Relaxed structures from a DFT study of Si on Hf's site next to interstitial N in HfO2 (P21/c)

They can include metastable forms, forms that only their symmetry keeps from distorting, and reference structures, such as a clean host or a free molecule. Many lattices were held, and may come from another functional. Learned potentials proposed many of the starting structures, and made any amorphous part.

A supercell with the defect (47 Hf, 1 N, 96 O and 1 Si atoms, net moment 1 μB), relaxed in HSE06:
145
Lattice="-4.2489 10.3633 -5.2169 4.2489 10.3633 5.2169 11.0918 -5.1816 -5.2374" pbc="T T T"
Hf 7.741 5.406 -8.928
O 6.18 6.512 -7.969
O 6.635 3.839 -7.684
O 6.616 9.023 -7.712
O 8.5 0.913 -7.1
O 3.373 6.081 -7.061
O 8.503 6.073 -7.05
O 8.515 11.245 -7.062
Hf 5.091 4.977 -6.753
Hf 5.069 10.145 -6.748
Hf 7.323 2.377 -6.326
Hf 2.185 7.552 -6.318
Hf 7.321 7.563 -6.315
O 8.989 -1.684 -6.019
O 3.906 3.503 -6.023
O 9.021 3.478 -6.008
O -1.307 8.516 -6.002
O 3.877 8.668 -6.009
O 9.009 8.659 -5.993
O 10.852 -3.849 -5.363
O 5.755 1.268 -5.383
O 10.823 1.258 -5.363
O 5.746 6.447 -5.359
O 0.631 11.606 -5.357
O 0.626 6.435 -5.34
O 10.877 6.426 -5.344
O 5.74 11.624 -5.342
O 6.224 3.931 -5.104
O 1.044 9.105 -5.115
O 6.204 9.105 -5.102
O 11.212 14.391 -5.016
O -2.135 11.996 -4.496
O 8.102 12.018 -4.479
O 8.058 1.699 -4.446
O 2.936 6.894 -4.444
O 8.066 6.871 -4.446
O 2.936 12.071 -4.435
Hf 9.757 -2.371 -4.151
Hf 4.675 2.818 -4.155
Hf 9.764 7.978 -4.153
Hf 9.775 13.211 -4.155
Hf 9.774 2.796 -4.145
Hf -0.419 8.005 -4.1
Hf 4.647 7.989 -4.143
Hf -0.476 13.15 -4.136
Hf 4.636 13.179 -4.14
Hf 6.869 0.217 -3.708
Hf 11.98 0.175 -3.691
Hf 1.763 5.399 -3.702
Hf 6.885 5.399 -3.708
Hf 12.046 5.363 -3.691
Hf 1.762 10.581 -3.704
Hf 6.877 10.584 -3.71
Hf 11.99 10.555 -3.739
Hf 6.865 15.765 -3.706
O 8.562 -0.89 -3.402
O 3.467 4.289 -3.412
O 8.588 4.283 -3.4
O -1.653 9.447 -3.382
O 8.565 9.446 -3.391
O 3.463 9.473 -3.396
O 8.564 14.646 -3.401
O 3.449 14.66 -3.36
O 5.311 1.321 -2.752
O 5.33 6.517 -2.768
O 10.439 11.675 -2.831
O 10.426 1.316 -2.735
O 0.194 6.522 -2.729
O 10.455 6.495 -2.745
O 0.191 11.651 -2.734
O 5.319 11.707 -2.746
O 5.288 16.876 -2.729
O 5.75 -1.334 -2.494
O 5.783 3.843 -2.503
O 10.914 3.833 -2.507
O 0.67 3.893 -2.497
O 0.682 9.03 -2.488
O 5.772 9.039 -2.473
O 10.901 9.031 -2.514
O 0.677 14.119 -2.5
O 5.769 14.234 -2.5
O 2.619 1.038 -1.91
O 7.644 11.27 -1.858
O 7.623 0.89 -1.833
O 2.52 6.081 -1.848
O 7.643 6.078 -1.835
O 12.744 6.074 -1.825
O 2.516 11.24 -1.825
O 2.395 16.436 -1.757
Hf 4.218 4.963 -1.551
Hf 9.334 10.147 -1.554
Hf -0.854 15.319 -1.569
Hf 4.151 -0.237 -1.548
Hf -0.904 4.97 -1.518
Hf 9.34 4.956 -1.541
Hf -0.891 10.147 -1.516
Hf 4.207 10.123 -1.503
Hf 4.205 15.324 -1.518
Hf 11.562 2.348 -1.099
Hf 1.337 2.397 -1.105
Hf 6.43 2.362 -1.099
Hf 1.317 7.545 -1.09
Hf 6.46 7.562 -1.103
Hf 11.542 7.562 -1.097
Hf 1.329 12.708 -1.085
Hf 6.455 12.758 -1.13
Si 1.668 17.652 -0.852
O 3.011 3.539 -0.754
O 8.134 3.487 -0.787
O 13.227 3.489 -0.785
O 3.03 8.634 -0.782
O 8.146 8.681 -0.785
O 3.019 13.846 -0.784
O 0.08 16.868 -0.306
O 4.917 6.452 -0.214
O 4.894 11.641 -0.152
O 9.984 6.442 -0.128
O 0.221 3.934 0.117
O 5.34 3.915 0.1
O 10.458 3.921 0.11
O 0.26 9.096 0.13
O 10.457 9.106 0.104
O 0.222 14.292 0.121
O 5.346 14.293 0.096
O 5.331 9.107 0.192
O 7.23 12.096 0.714
O 2.15 17.218 0.736
O 2.027 6.849 0.762
O 7.187 6.879 0.789
O 12.305 6.88 0.767
O 2.107 12.039 0.796
Hf 3.774 7.833 1.073
Hf 8.881 7.992 1.079
Hf 3.788 13.185 1.082
Hf 5.978 5.375 1.479
Hf 6.034 10.676 1.453
O 7.699 9.492 1.807
O 2.597 14.656 1.819
O 2.491 4.133 1.882
O 2.73 9.435 1.892
O 4.219 6.117 2.156
O 4.475 11.767 2.475
N 5.07 8.184 2.959
O 5.212 9.502 3.049
Hf 3.323 10.174 3.789
